Relaxed structures: Pm-3m SrZrO3(110) on Fm-3m RbBr(110)

4 cells of SrZrO3(110) on 3 of RbBr(110), with [001] along [1-1-2]; the film is strained by +1.4% and +1.4% in the plane and −0.9% along its normal. The learned potential PET-MAD placed the film on the substrate, for up to three pairs of terminations. DFT then relaxed up to 6 Å on each side of the interface, with the rest of the substrate held and the rest of the film rigid, and the same atoms of each slab alone.

The interface (24 Br, 84 O, 24 Rb, 28 Sr and 28 Zr atoms), relaxed in r2SCAN+rVV10:
188
Lattice="4.8483 6.8565 0 -9.6966 6.8565 0 0 0 51.84" pbc="T T F"
Rb -2.432 3.425 6.791
Rb 2.417 3.425 6.791
Br -7.259 6.854 6.777
Br -2.41 6.854 6.777
Br 2.438 6.854 6.777
Rb -2.432 10.281 6.791
Br -4.853 3.432 9.098
Br -0.005 3.432 9.098
Rb -9.69 6.859 9.105
Rb -4.842 6.859 9.105
Rb 0.007 6.859 9.105
Br -4.853 10.288 9.098
Rb -2.424 3.428 11.568
Rb 2.424 3.428 11.568
Br -7.272 6.856 11.568
Br -2.424 6.856 11.568
Br 2.424 6.856 11.568
Rb -2.424 10.285 11.568
Rb 0 0 13.992
Br -4.848 3.428 13.992
Br 0 3.428 13.992
Rb -4.848 6.856 13.992
Rb 0 6.856 13.992
Br -4.848 10.285 13.992
Rb -2.424 3.428 16.416
Rb 2.424 3.428 16.416
Br -7.272 6.856 16.416
Br -2.424 6.856 16.416
Br 2.424 6.856 16.416
Rb -2.424 10.285 16.416
Rb 0 0 18.841
Br -4.848 3.428 18.841
Br 0 3.428 18.841
Rb -4.848 6.856 18.841
Rb 0 6.856 18.841
Br -4.848 10.285 18.841
Br -7.275 6.851 21.059
Rb -2.331 10.251 21.153
Rb 2.372 3.451 21.298
Br -2.487 6.764 21.255
Br 2.311 6.909 21.447
Rb -2.309 3.416 21.693
Br -4.719 10.143 23.258
Rb -5.11 7.065 23.495
Rb -4.584 13.343 23.483
Rb -0.414 7.139 23.85
Br 0.568 2.898 24.281
Br -0.836 10.774 24.314
O -1.366 5.234 25.706
O -6.133 8.359 25.846
O 1.11 8.351 25.83
O -3.821 12.063 25.822
O -1.854 8.032 26.527
Sr -3.9 9.588 26.498
Sr -1.607 2.761 26.674
O 3.041 4.519 26.804
Zr -7.463 9.381 26.835
Zr -0.197 9.373 26.848
Sr -6.529 6.075 26.861
Sr 0.927 5.988 26.984
Zr -2.583 6.056 26.953
Zr -5.119 12.824 27.034
O -3.741 4.228 27.204
O -8.704 7.694 27.212
O 0.525 3.613 27.914
O -4.273 7.076 27.89
O 3.041 7.252 27.873
O -1.793 10.581 27.914
O -1.477 5.713 28.525
O 0.437 8.545 28.55
O -6.529 8.991 28.56
O -4.374 12.005 28.618
O -6.487 6.13 29.619
Zr -5.117 7.78 29.615
Zr 2.131 7.75 29.644
O -1.686 2.746 29.659
Zr -0.273 4.318 29.654
O 1.133 5.901 29.707
Zr -2.723 11.144 29.655
Sr -3.84 4.203 29.774
Sr -8.586 7.692 29.783
O -3.795 9.368 29.816
Sr -1.52 7.798 29.907
Sr -6.37 11.128 29.878
O 0.926 3.467 31.13
O -1.498 5.181 31.13
O -3.922 6.895 31.13
O 3.35 6.895 31.13
O -6.346 8.61 31.13
O 0.926 8.61 31.13
O -1.498 10.324 31.13
O -3.922 12.038 31.13
Sr -1.498 2.61 32.581
O -3.922 4.324 32.581
Sr -6.346 6.038 32.581
Zr -2.71 6.038 32.581
Sr 0.926 6.038 32.581
O -8.771 7.753 32.581
O -1.498 7.753 32.581
Zr -7.559 9.467 32.581
Sr -3.922 9.467 32.581
Zr -0.286 9.467 32.581
O -6.346 11.181 32.581
Zr -5.134 12.895 32.581
O 0.926 3.467 34.031
O -1.498 5.181 34.031
O -3.922 6.895 34.031
O 3.35 6.895 34.031
O -6.346 8.61 34.031
O 0.926 8.61 34.031
O -1.498 10.324 34.031
O -3.922 12.038 34.031
O -1.498 2.61 35.481
Sr -3.922 4.324 35.481
Zr -0.286 4.324 35.481
O -6.346 6.038 35.481
O 0.926 6.038 35.481
Sr -8.771 7.753 35.481
Zr -5.134 7.753 35.481
Sr -1.498 7.753 35.481
Zr 2.138 7.753 35.481
O -3.922 9.467 35.481
Sr -6.346 11.181 35.481
Zr -2.71 11.181 35.481
O 0.926 3.467 36.931
O -1.498 5.181 36.931
O -3.922 6.895 36.931
O 3.35 6.895 36.931
O -6.346 8.61 36.931
O 0.926 8.61 36.931
O -1.498 10.324 36.931
O -3.922 12.038 36.931
Sr -1.498 2.61 38.381
O -3.922 4.324 38.381
Sr -6.346 6.038 38.381
Zr -2.71 6.038 38.381
Sr 0.926 6.038 38.381
O -8.771 7.753 38.381
O -1.498 7.753 38.381
Zr -7.559 9.467 38.381
Sr -3.922 9.467 38.381
Zr -0.286 9.467 38.381
O -6.346 11.181 38.381
Zr -5.134 12.895 38.381
O 0.926 3.467 39.831
O -1.498 5.181 39.831
O -3.922 6.895 39.831
O 3.35 6.895 39.831
O -6.346 8.61 39.831
O 0.926 8.61 39.831
O -1.498 10.324 39.831
O -3.922 12.038 39.831
Sr -3.771 4.225 41.147
Sr -8.619 7.653 41.147
Sr -1.346 7.653 41.147
Sr -6.195 11.081 41.147
O -1.58 2.67 41.288
Zr -0.257 4.309 41.327
O -6.428 6.099 41.288
O 0.844 6.099 41.288
Zr -5.106 7.737 41.327
Zr 2.167 7.737 41.327
O -4.004 9.527 41.288
Zr -2.682 11.165 41.327
O -1.821 5.413 42.379
O -6.67 8.842 42.379
O 0.603 8.842 42.379
O -4.245 12.27 42.379
O 0.642 3.67 43.022
O -4.207 7.098 43.022
O 3.066 7.098 43.022
O -1.783 10.526 43.022
Zr -2.541 5.926 44.122
Zr -7.39 9.354 44.122
Zr -0.117 9.354 44.122
Zr -4.965 12.783 44.122
Sr -1.406 2.551 44.19
O -4.115 4.464 44.248
Sr -6.254 5.979 44.19
Sr 1.018 5.979 44.19
O -8.963 7.892 44.248
O -1.69 7.892 44.248
Sr -3.83 9.408 44.19
O -6.539 11.32 44.248
O -1.174 4.955 45.053
O -6.022 8.383 45.053
O 1.25 8.383 45.053
O -3.598 11.811 45.053

The strained slab of Pm-3m SrZrO3(110) alone (84 O, 28 Sr and 28 Zr atoms), relaxed in r2SCAN+rVV10:
140
Lattice="4.8483 6.8565 0 -9.6966 6.8565 0 0 0 33.6" pbc="T T F"
O -1.185 4.956 7.231
O -6.033 8.384 7.231
O 1.239 8.384 7.231
O -3.609 11.813 7.231
O 0.726 1.034 8.032
O -4.122 4.461 8.034
O 3.151 4.461 8.04
O -1.698 7.89 8.038
Sr -1.411 2.544 8.089
Sr -6.259 5.972 8.09
Sr 1.013 5.972 8.091
Sr -3.836 9.401 8.09
Zr -2.554 5.923 8.162
Zr -7.402 9.351 8.162
Zr -0.13 9.352 8.162
Zr -4.978 12.78 8.162
O 0.645 3.662 9.265
O -4.203 7.09 9.265
O 3.069 7.09 9.265
O -1.779 10.518 9.265
O -1.825 5.407 9.901
O -6.674 8.833 9.901
O 0.601 8.836 9.901
O -4.246 12.266 9.901
O -1.576 2.661 10.984
Zr -0.269 4.306 10.959
O -6.423 6.088 10.985
O 0.847 6.089 10.981
Zr -5.117 7.735 10.959
Zr 2.156 7.735 10.959
O -4.002 9.518 10.98
Zr -2.692 11.163 10.959
Sr -3.796 4.23 11.127
Sr -8.643 7.658 11.129
Sr -1.37 7.657 11.127
Sr -6.218 11.086 11.126
O 0.919 3.466 12.449
O -1.505 5.18 12.449
O -3.929 6.894 12.449
O 3.343 6.894 12.449
O -6.354 8.609 12.449
O 0.919 8.609 12.449
O -1.505 10.323 12.449
O -3.929 12.037 12.449
Sr -1.505 2.609 13.899
O -3.929 4.323 13.899
Sr -6.354 6.037 13.899
Zr -2.717 6.037 13.899
Sr 0.919 6.037 13.899
O -8.778 7.752 13.899
O -1.505 7.752 13.899
Zr -7.566 9.466 13.899
Sr -3.929 9.466 13.899
Zr -0.293 9.466 13.899
O -6.354 11.18 13.899
Zr -5.141 12.894 13.899
O 0.919 3.466 15.35
O -1.505 5.18 15.35
O -3.929 6.894 15.35
O 3.343 6.894 15.35
O -6.354 8.609 15.35
O 0.919 8.609 15.35
O -1.505 10.323 15.35
O -3.929 12.037 15.35
O -1.505 2.609 16.8
Sr -3.929 4.323 16.8
Zr -0.293 4.323 16.8
O -6.354 6.037 16.8
O 0.919 6.037 16.8
Sr -8.778 7.752 16.8
Zr -5.141 7.752 16.8
Sr -1.505 7.752 16.8
Zr 2.131 7.752 16.8
O -3.929 9.466 16.8
Sr -6.354 11.18 16.8
Zr -2.717 11.18 16.8
O 0.919 3.466 18.25
O -1.505 5.18 18.25
O -3.929 6.894 18.25
O 3.343 6.894 18.25
O -6.354 8.609 18.25
O 0.919 8.609 18.25
O -1.505 10.323 18.25
O -3.929 12.037 18.25
Sr -1.505 2.609 19.7
O -3.929 4.323 19.7
Sr -6.354 6.037 19.7
Zr -2.717 6.037 19.7
Sr 0.919 6.037 19.7
O -8.778 7.752 19.7
O -1.505 7.752 19.7
Zr -7.566 9.466 19.7
Sr -3.929 9.466 19.7
Zr -0.293 9.466 19.7
O -6.354 11.18 19.7
Zr -5.141 12.894 19.7
O 0.919 3.466 21.15
O -1.505 5.18 21.15
O -3.929 6.894 21.15
O 3.343 6.894 21.15
O -6.354 8.609 21.15
O 0.919 8.609 21.15
O -1.505 10.323 21.15
O -3.929 12.037 21.15
Sr -3.777 4.224 22.466
Sr -8.626 7.652 22.466
Sr -1.353 7.652 22.466
Sr -6.202 11.08 22.466
O -1.587 2.669 22.606
Zr -0.264 4.308 22.645
O -6.435 6.098 22.606
O 0.837 6.098 22.606
Zr -5.113 7.736 22.645
Zr 2.16 7.736 22.645
O -4.011 9.526 22.606
Zr -2.689 11.164 22.645
O -1.828 5.413 23.697
O -6.676 8.841 23.697
O 0.596 8.841 23.697
O -4.252 12.269 23.697
O 0.634 3.669 24.341
O -4.214 7.097 24.341
O 3.059 7.097 24.341
O -1.79 10.525 24.341
Zr -2.548 5.925 25.441
Zr -7.397 9.353 25.441
Zr -0.124 9.353 25.441
Zr -4.972 12.782 25.441
Sr -1.413 2.55 25.509
Sr -6.261 5.978 25.509
Sr 1.011 5.978 25.509
Sr -3.837 9.407 25.509
O 0.727 1.034 25.566
O -4.122 4.463 25.566
O 3.151 4.463 25.566
O -1.697 7.891 25.566
O -1.181 4.954 26.372
O -6.029 8.382 26.372
O 1.243 8.382 26.372
O -3.605 11.81 26.372
